Relaxed crystal structures

SmBiV2O8 (I-4m2), relaxed in r2SCAN:
{"group": "I-4m2", "cell": {"a": 7.29, "c": 6.404}, "sites": [["Sm", "2a", 0, 0, 0], ["Bi", "2c", 0, 0.5, 0.25], ["V", "2b", 0, 0, 0.5], ["V", "2d", 0, 0.5, 0.75], ["O", "8i", 0.1798, 0, 0.6715], ["O", "8i", 0.3183, 0, 0.0807]]}

SmBi(PO4)2 (P21), relaxed in r2SCAN:
{"group": "P2_1", "cell": {"a": 6.745, "b": 6.942, "c": 6.41, "beta": 103.9}, "sites": [["Sm", "2a", 0.0311, 0.156, 0.8496], ["Bi", "2a", 0.4587, 0.8594, 0.6596], ["P", "2a", 0.0493, 0.1614, 0.3611], ["P", "2a", 0.4504, 0.8393, 0.1365], ["O", "2a", 0.0057, 0.0004, 0.1914], ["O", "2a", 0.4938, 0.9934, 0.312], ["O", "2a", 0.1172, 0.3347, 0.2447], ["O", "2a", 0.3609, 0.6614, 0.2283], ["O", "2a", 0.2177, 0.1072, 0.5631], ["O", "2a", 0.2865, 0.9054, 0.9347], ["O", "2a", 0.8695, 0.2061, 0.4624], ["O", "2a", 0.6336, 0.7927, 0.0438]]}

SmBiV2O8 (I-4), relaxed in r2SCAN:
{"group": "I-4", "cell": {"a": 5.109, "c": 11.552}, "sites": [["Sm", "2b", 0, 0, 0.5], ["Bi", "2d", 0, 0.5, 0.75], ["V", "2a", 0, 0, 0], ["V", "2c", 0, 0.5, 0.25], ["O", "8g", 0.2497, 0.1406, 0.0783], ["O", "8g", 0.7499, 0.3634, 0.1703]]}

Sm2Bi2Si3O12 (I213), relaxed in r2SCAN:
{"group": "I2_13", "cell": {"a": 10.215}, "sites": [["Bi", "8a", 0.0778, 0.0778, 0.0778], ["Sm", "8a", 0.3276, 0.3276, 0.3276], ["Si", "12b", 0.3692, 0, 0.25], ["O", "24c", 0.061, 0.1303, 0.2827], ["O", "24c", 0.3764, 0.3069, 0.5482]]}

SmBiV2O8 (I4132), relaxed in r2SCAN:
{"group": "I4_132", "cell": {"a": 12.606}, "sites": [["Sm", "12c", 0.125, 0, 0.25], ["Bi", "12d", 0.625, 0, 0.25], ["V", "24f", 0.374, 0, 0.25], ["O", "48i", 0.0831, 0.1866, 0.287], ["O", "48i", 0.9157, 0.8129, 0.7109]]}

SmBiB2O6 (P-1), relaxed in r2SCAN:
{"group": "P-1", "cell": {"a": 6.713, "b": 6.715, "c": 9.82, "alpha": 109.64, "beta": 109.7, "gamma": 60.08}, "sites": [["Sm", "1c", 0, 0.5, 0], ["Sm", "2i", 0.6564, 0.1714, 0.0004], ["Bi", "1f", 0.5, 0, 0.5], ["Bi", "2i", 0.829, 0.3428, 0.4993], ["B", "2i", 0.0809, 0.1511, 0.2429], ["B", "2i", 0.8462, 0.9166, 0.2486], ["B", "2i", 0.3168, 0.6805, 0.2462], ["O", "2i", 0.0354, 0.2148, 0.1053], ["O", "2i", 0.7839, 0.9641, 0.3879], ["O", "2i", 0.1283, 0.3064, 0.3822], ["O", "2i", 0.6907, 0.8695, 0.1113], ["O", "2i", 0.4736, 0.6181, 0.3854], ["O", "2i", 0.3814, 0.5234, 0.1096], ["O", "2i", 0.0823, 0.7059, 0.2482], ["O", "2i", 0.2917, 0.9153, 0.2445], ["O", "2i", 0.8708, 0.1265, 0.2452]]}

SmBi(AsO4)2 (I-4), relaxed in r2SCAN:
{"group": "I-4", "cell": {"a": 5.086, "c": 11.568}, "sites": [["Sm", "2b", 0, 0, 0.5], ["Bi", "2d", 0, 0.5, 0.75], ["As", "2a", 0, 0, 0], ["As", "2c", 0, 0.5, 0.25], ["O", "8g", 0.2466, 0.1426, 0.0765], ["O", "8g", 0.7534, 0.3631, 0.1712]]}

SmBiNb2O8 (C2), relaxed in r2SCAN:
{"group": "I2", "cell": {"a": 5.444, "b": 11.245, "c": 5.139, "beta": 94.4}, "sites": [["Sm", "2a", 0, 0.1205, 0], ["Bi", "2b", 0.5, 0.8815, 0], ["Nb", "2a", 0, 0.6441, 0], ["Nb", "2b", 0.5, 0.3528, 0], ["O", "4c", 0.7628, 0.7154, 0.2088], ["O", "4c", 0.7413, 0.2805, 0.7959], ["O", "4c", 0.6515, 0.457, 0.2431], ["O", "4c", 0.8435, 0.5418, 0.757]]}

SmBiV2O8 (I-4m2), relaxed in r2SCAN:
{"group": "I-4m2", "cell": {"a": 7.288, "c": 19.216}, "sites": [["Sm", "2a", 0, 0, 0], ["Sm", "4f", 0, 0.5, 0.0833], ["Bi", "2d", 0, 0.5, 0.75], ["Bi", "4e", 0, 0, 0.3334], ["V", "2b", 0, 0, 0.5], ["V", "4e", 0, 0, 0.1656], ["V", "2c", 0, 0.5, 0.25], ["V", "4f", 0, 0.5, 0.5824], ["O", "8i", 0.1814, 0, 0.2224], ["O", "8i", 0.1818, 0, 0.5564], ["O", "8i", 0.1807, 0, 0.891], ["O", "8i", 0.3193, 0, 0.0257], ["O", "8i", 0.3186, 0, 0.3609], ["O", "8i", 0.3203, 0, 0.6928]]}

SmBiV2O8 (Pmma), no spin, relaxed in r2SCAN:
{"group": "Pmma", "cell": {"a": 7.286, "b": 7.291, "c": 6.404}, "sites": [["Sm", "2e", 0.25, 0, 0.1259], ["Bi", "2f", 0.25, 0.5, 0.376], ["V", "2e", 0.25, 0, 0.627], ["V", "2f", 0.25, 0.5, 0.8774], ["O", "4k", 0.25, 0.1796, 0.4552], ["O", "4i", 0.4307, 0, 0.7972], ["O", "4k", 0.25, 0.3182, 0.0463], ["O", "4j", 0.4314, 0.5, 0.7074]]}

SmBiV2O8 (I-4m2), relaxed in PBEsol:
{"group": "I-4m2", "cell": {"a": 7.28, "c": 6.364}, "sites": [["Sm", "2a", 0, 0, 0], ["Bi", "2c", 0, 0.5, 0.25], ["V", "2b", 0, 0, 0.5], ["V", "2d", 0, 0.5, 0.75], ["O", "8i", 0.1797, 0, 0.673], ["O", "8i", 0.3177, 0, 0.0798]]}

SmBiV2O8 (I-4m2), relaxed in PBEsol:
{"group": "I-4m2", "cell": {"a": 7.278, "c": 19.096}, "sites": [["Sm", "2a", 0, 0, 0], ["Sm", "4f", 0, 0.5, 0.0833], ["Bi", "2d", 0, 0.5, 0.75], ["Bi", "4e", 0, 0, 0.3333], ["V", "2b", 0, 0, 0.5], ["V", "4e", 0, 0, 0.1654], ["V", "2c", 0, 0.5, 0.25], ["V", "4f", 0, 0.5, 0.5821], ["O", "8i", 0.1816, 0, 0.2225], ["O", "8i", 0.1823, 0, 0.5567], ["O", "8i", 0.181, 0, 0.8916], ["O", "8i", 0.319, 0, 0.0252], ["O", "8i", 0.3183, 0, 0.3608], ["O", "8i", 0.3203, 0, 0.6923]]}
